Relaxed point defects in Cd2ZnMgTe4 (I-4)

Each is one defect in a periodic cell, named by the atoms that it adds and removes. Nearby atoms may have rearranged, and its site needn't be the most stable one. Unless it was free, the lattice is the bulk crystal's, which may come from another functional.

Te in place of one Zn atom (Cd24Mg12Te49Zn11, charge +2), relaxed in r2SCAN:
96
Lattice="-9.6382 -9.6382 -6.4115 9.6382 -9.6382 -6.4115 6.4255 -6.4255 12.8229" pbc="T T T"
Te 1.723 -17.605 -11.31
Cd 0.106 -15.949 -9.741
Te 1.71 -20.968 -8.142
Te -4.911 -14.333 -7.988
Te 1.555 -14.334 -7.961
Cd 3.338 -15.957 -6.506
Zn 6.44 -12.853 -6.45
Zn -6.441 -12.833 -6.415
Zn -0.003 -12.828 -6.408
Cd 3.21 -9.654 -6.418
Te 4.946 -20.824 -4.865
Te -1.503 -14.386 -4.861
Te -4.904 -11.314 -4.875
Te 1.503 -11.301 -4.859
Te 7.94 -11.293 -4.891
Te -1.502 -7.98 -4.862
Te 4.908 -7.96 -4.874
Te 4.954 -14.362 -4.837
Te 1.688 -17.578 -4.7
Cd 9.55 -12.963 -3.328
Mg 6.341 -9.711 -3.29
Mg -6.336 -9.56 -3.293
Mg 6.434 -16.081 -3.224
Cd 3.189 -12.851 -3.22
Cd -3.207 -12.828 -3.198
Mg -0.002 -9.637 -3.211
Cd -3.191 -6.414 -3.233
Cd 3.194 -6.434 -3.209
Cd 3.327 -19.373 -3.094
Mg -0.072 -15.986 -3.123
Te 7.943 -7.95 -1.731
Te 4.769 -23.996 -1.567
Te 8.097 -14.575 -1.553
Te -1.653 -11.147 -1.558
Te 4.741 -11.143 -1.555
Te -4.731 -8.134 -1.56
Te 1.664 -8.138 -1.563
Te -1.66 -4.723 -1.565
Te -1.655 -17.578 -1.522
Te 4.779 -17.546 -1.536
Te 1.677 -14.547 -1.54
Cd 6.31 -12.962 -0.094
Cd 6.456 -19.27 -0.007
Zn -3.207 -16.065 0.036
Zn 3.194 -16.075 0.011
Zn 9.656 -16.088 -0.007
Cd -0.005 -12.843 0.015
Zn -3.179 -9.644 -0.011
Zn 3.179 -9.641 -0.004
Te 9.641 -9.645 -0.006
Cd -0.013 -6.444 -0.026
Cd 6.319 -6.317 0.081
Te 4.702 -20.917 1.528
Te -1.702 -8.097 1.548
Te 4.698 -8.096 1.545
Te 1.724 -4.79 1.523
Te 1.7 -17.608 1.561
Te 8.142 -17.602 1.55
Te -1.701 -14.513 1.557
Te 4.694 -14.546 1.577
Te 11.151 -14.535 1.552
Te 1.705 -11.182 1.553
Te 7.95 -11.342 1.715
Mg 3.213 -19.261 3.208
Mg 9.658 -19.26 3.19
Cd 0.001 -16.055 3.21
Cd 6.432 -16.081 3.208
Cd 12.872 -16.082 3.217
Mg -3.187 -12.855 3.217
Mg 3.195 -12.846 3.201
Cd 0.003 -9.635 3.2
Mg 3.199 -6.428 3.216
Mg 9.71 -12.938 3.282
Cd 6.309 -9.55 3.325
Te 4.917 -4.952 4.833
Te 4.88 -17.774 4.856
Te 11.309 -17.767 4.856
Te 1.555 -14.361 4.851
Te 7.957 -14.368 4.867
Te 4.85 -11.366 4.879
Te -1.536 -11.336 4.853
Te 11.301 -11.35 4.883
Te 1.551 -7.938 4.852
Cd -3.197 -16.061 6.375
Cd 3.226 -16.054 6.397
Zn 6.424 -12.856 6.421
Zn 12.875 -12.875 6.402
Zn 0.036 -12.827 6.379
Cd 3.205 -9.627 6.427
Cd 9.638 -9.649 6.457
Cd 3.327 -3.329 6.496
Te 1.509 -11.302 7.967
Te 7.921 -11.313 7.968
Te 4.923 -7.978 7.968
Mg 6.429 -9.639 9.617
Te 8.094 -8.131 11.26

One Zn vacancy (Cd24Mg12Te48Zn11, charge -2), relaxed in r2SCAN:
95
Lattice="-9.6382 -9.6382 -6.4115 9.6382 -9.6382 -6.4115 6.4255 -6.4255 12.8229" pbc="T T T"
Te 1.698 -17.611 -11.23
Cd -0.111 -16.121 -9.556
Te -4.876 -14.361 -7.968
Te 1.541 -14.383 -7.972
Te 1.465 -20.695 -7.886
Cd 3.151 -22.42 -6.524
Zn 0.007 -12.883 -6.419
Zn 6.439 -12.822 -6.381
Cd -3.218 -9.651 -6.406
Cd 3.205 -9.639 -6.407
Cd 9.621 -9.629 -6.367
Cd 3.133 -16.114 -6.292
Te 4.887 -20.821 -4.855
Te 1.408 -17.808 -4.939
Te -1.501 -14.429 -4.869
Te 4.923 -14.389 -4.861
Te -4.918 -11.314 -4.858
Te 1.502 -11.315 -4.855
Te 4.913 -7.965 -4.871
Te 7.932 -11.301 -4.817
Te -1.519 -7.974 -4.843
Cd 3.146 -19.165 -3.273
Mg 0.082 -16.119 -3.261
Mg 6.433 -16.034 -3.187
Cd -3.203 -12.891 -3.225
Cd 3.24 -12.838 -3.184
Mg -6.485 -9.728 -3.154
Mg -0.003 -9.649 -3.203
Mg 6.475 -9.542 -3.156
Cd -3.247 -6.445 -3.171
Cd 3.215 -6.419 -3.212
Cd 9.745 -12.791 -3.144
Te 4.753 -23.994 -1.552
Te -1.668 -17.58 -1.594
Te 4.765 -17.561 -1.551
Te 1.664 -14.552 -1.552
Te 8.096 -14.53 -1.556
Te -1.68 -11.149 -1.559
Te 4.795 -11.141 -1.551
Te 1.668 -8.139 -1.561
Te -1.674 -4.715 -1.551
Te 8.171 -8.221 -1.48
Te -4.806 -8.136 -1.542
Cd 6.489 -6.506 -0.103
Cd 6.42 -19.271 0.002
Zn 3.212 -16.058 0.004
Zn 9.626 -16.033 0.003
Cd -0.004 -12.854 -0.007
Zn -3.253 -9.644 -0.002
Zn 3.25 -9.643 -0.005
Cd -0.002 -6.433 0.003
Zn 3.22 -3.226 -0.005
Cd 6.501 -12.792 0.106
Te 4.708 -20.934 1.54
Te 1.69 -17.615 1.547
Te 11.137 -14.486 1.546
Te 8.222 -11.108 1.475
Te 1.71 -4.775 1.547
Te 8.135 -17.609 1.562
Te -1.721 -14.519 1.551
Te 4.714 -14.513 1.555
Te 1.707 -11.186 1.551
Te -1.724 -8.095 1.555
Te 4.744 -8.102 1.554
Cd 6.488 -9.747 3.137
Mg 3.202 -19.282 3.195
Mg 9.618 -19.288 3.23
Cd -0.018 -16.072 3.204
Cd 6.414 -16.06 3.208
Cd 12.827 -16.04 3.186
Mg 3.21 -12.857 3.209
Mg -3.243 -12.839 3.188
Mg 9.545 -12.801 3.152
Cd -0.006 -9.642 3.206
Mg 3.236 -6.445 3.187
Te 11.294 -11.336 4.811
Te 4.872 -17.78 4.855
Te 11.305 -17.769 4.856
Te 1.539 -14.364 4.859
Te 7.959 -14.359 4.868
Te -1.552 -11.358 4.856
Te 4.858 -11.342 4.865
Te 1.538 -7.924 4.857
Te 4.878 -4.932 4.862
Zn -0.027 -12.883 6.435
Zn 6.406 -12.848 6.415
Zn 12.818 -12.819 6.383
Cd 3.194 -9.642 6.416
Cd 9.633 -9.643 6.364
Zn 6.443 -6.452 6.379
Te 1.489 -11.311 7.975
Te 7.925 -11.295 7.962
Te 4.917 -7.972 7.966
Mg 6.419 -9.636 9.621
Te 8.074 -8.128 11.283

One Cd vacancy (Cd23Mg12Te48Zn12, charge -2), relaxed in r2SCAN:
95
Lattice="-9.6382 -9.6382 -6.4115 9.6382 -9.6382 -6.4115 6.4255 -6.4255 12.8229" pbc="T T T"
Te 1.598 -17.742 -11.429
Cd 0.109 -16.142 -9.731
Te 1.539 -20.782 -8.013
Te -4.882 -14.36 -7.973
Te 1.543 -14.37 -7.992
Zn 0.001 -19.274 -6.469
Cd 3.215 -16.06 -6.423
Zn 0.016 -12.868 -6.429
Cd -3.247 -9.641 -6.414
Zn 6.481 -12.786 -6.319
Te 8.039 -11.183 -5.009
Te 1.494 -17.73 -4.87
Te -1.51 -14.403 -4.866
Te 4.913 -14.406 -4.857
Te -4.95 -11.308 -4.87
Te 1.507 -11.304 -4.865
Te -1.516 -7.976 -4.856
Te 4.942 -7.972 -4.872
Te 4.92 -20.835 -4.849
Cd 9.526 -12.776 -3.304
Mg 6.492 -9.719 -3.295
Mg -6.494 -9.556 -3.293
Cd 3.201 -19.282 -3.216
Mg -0.01 -16.071 -3.211
Mg 6.417 -16.062 -3.199
Cd 3.214 -12.858 -3.204
Cd -3.244 -12.844 -3.229
Mg -0.006 -9.644 -3.207
Cd -3.21 -6.402 -3.181
Cd 3.235 -6.44 -3.23
Te 4.754 -17.577 -1.551
Te 1.651 -14.557 -1.552
Te 8.096 -14.552 -1.566
Te -1.677 -11.15 -1.554
Te 4.766 -11.135 -1.57
Te -4.775 -8.145 -1.569
Te 1.658 -8.13 -1.56
Te 8.099 -8.133 -1.607
Te -1.675 -17.569 -1.549
Te -1.668 -4.698 -1.546
Te 4.879 -24.099 -1.405
Zn 3.275 -22.538 -0.099
Cd 6.438 -6.444 -0.051
Zn 3.135 -3.157 -0.102
Cd 6.424 -19.311 0.007
Zn 3.199 -16.071 0.007
Zn 9.634 -16.053 0.005
Cd -0.038 -12.871 0.031
Cd 6.421 -12.855 -0.016
Cd 12.821 -12.825 -0.017
Zn -3.233 -9.635 0.005
Zn 3.212 -9.642 -0.008
Cd 0 -6.395 0.004
Te 8.129 -11.177 1.536
Te 4.716 -8.085 1.549
Te 4.715 -20.963 1.552
Te 1.693 -17.604 1.567
Te 8.13 -17.614 1.556
Te -1.72 -14.524 1.595
Te 4.716 -14.515 1.556
Te 11.148 -14.518 1.56
Te 1.703 -11.188 1.553
Te -1.709 -8.089 1.555
Te 1.703 -4.74 1.556
Mg 3.215 -19.299 3.184
Mg 9.662 -19.264 3.224
Cd 6.426 -16.068 3.213
Mg 3.191 -12.865 3.224
Mg 9.635 -12.845 3.191
Cd -0.022 -9.656 3.227
Cd 6.419 -9.641 3.202
Mg 3.191 -6.408 3.192
Cd -0.088 -16.177 3.298
Cd 12.926 -15.947 3.297
Mg -3.301 -12.912 3.29
Te 1.526 -14.367 4.846
Te 11.288 -11.341 4.848
Te 4.87 -17.776 4.856
Te 11.33 -17.765 4.851
Te 7.975 -14.354 4.86
Te -1.546 -11.37 4.867
Te 4.866 -11.34 4.862
Te 1.544 -7.929 4.857
Te 4.868 -4.92 4.861
Cd 9.677 -16.069 6.405
Zn 6.422 -12.843 6.421
Cd 9.638 -9.646 6.419
Zn 6.416 -6.418 6.437
Zn -0.047 -12.931 6.498
Cd 3.218 -9.614 6.458
Te 1.502 -11.304 7.969
Te 7.918 -11.296 7.981
Te 4.922 -7.959 8.004
Mg 6.503 -9.574 9.698
Te 7.956 -8.022 11.418
